Relaxed crystal structures

Zr5Te4 (I4/m), relaxed in r2SCAN:
{"group": "I4/m", "cell": {"a": 10.862, "c": 3.882}, "sites": [["Zr", "2a", 0, 0, 0], ["Zr", "8h", 0.3091, 0.3691, 0], ["Te", "8h", 0.0529, 0.2794, 0]]}

Zr5Se4 (I4/m), relaxed in r2SCAN:
{"group": "I4/m", "cell": {"a": 10.447, "c": 3.666}, "sites": [["Zr", "2a", 0, 0, 0], ["Zr", "8h", 0.3038, 0.3676, 0], ["Se", "8h", 0.0544, 0.2701, 0]]}

Zr5Hg4 (P63/mcm), relaxed in r2SCAN:
{"group": "P6_3/mcm", "cell": {"a": 8.703, "c": 5.976}, "sites": [["Zr", "4d", "1/3", "2/3", 0], ["Zr", "6g", 0.3112, 0, 0.25], ["Hg", "2b", 0, 0, 0], ["Hg", "6g", 0.6399, 0, 0.25]]}

Zr5C4 (R-3m), relaxed in r2SCAN:
{"group": "R-3m", "cell": {"a": 3.348, "c": 40.501}, "sites": [["Zr", "3a", 0, 0, 0], ["Zr", "6c", 0, 0, 0.2028], ["Zr", "6c", 0, 0, 0.3986], ["C", "6c", 0, 0, 0.1021], ["C", "6c", 0, 0, 0.2995]]}
